Computed properties of Y3GeF5 (P-62m)

Y3GeF5 was modelled from Y3CF5 (P-62m; itself a randomly generated crystal) by replacing C by Ge.

We optimised the atoms and lattice with plane-wave PBEsol in VASP, keeping the symmetry. We then ran the hybrid HSE06@PBE (GPAW) and mBJ (VASP) on the result. For comparison we relaxed it with the machine-learned potential PET-MAD-S 1.6.

Computing times, on virtual CPUs of a shared server
Method | k-points | One run
PBEsol (VASP) | 5×5×8 | not given
mBJ (VASP) | 5×5×8 | not given
HSE06@PBE (GPAW) | 3×3×4 | 3.1 min on 2 CPUs
PET-MAD-S 1.6 | n/a | under 1 s on 1 CPU
One run is the wall time to compute the 9-atom cell from scratch, at fixed geometry with those k-points, plus any analysis of its bands, orbitals and charges, which differs between methods.

The crystal is hexagonal (P-62m). Its primitive cell in POSCAR format:
Y3GeF5
1.0
6.8535 0 0
-3.4267 5.9353 0
0 0 3.8122
Ge F Y
1 5 3
Direct
0 0 0
0.5203 0.5203 0
0.3333 0.6667 0.5
0 0.4797 0
0.4797 0 0
0.6667 0.3333 0.5
0.6731 0.6731 0.5
0 0.3269 0.5
0.3269 0 0.5

Y has 4 F at 2.17 to 2.31 and 2 Ge at 2.94 Å.

Property | Method and value
Band gap (eV) | PBEsol gives 0.10, HSE06@PBE gives 0.74, mBJ gives 1.03
Formation energy (eV/atom) | PBEsol gives −3.062, PET-MAD-S 1.6 gives −3.319
Volume per atom (Å³) | PBEsol gives 17.23, PET-MAD-S 1.6 gives 17.63
Bulk modulus (GPa) | PET-MAD-S 1.6 gives 65

At 0 K, PET-MAD-S 1.6 finds it unstable, with imaginary vibration in a supercell of 72 atoms (down to 56i cm⁻¹).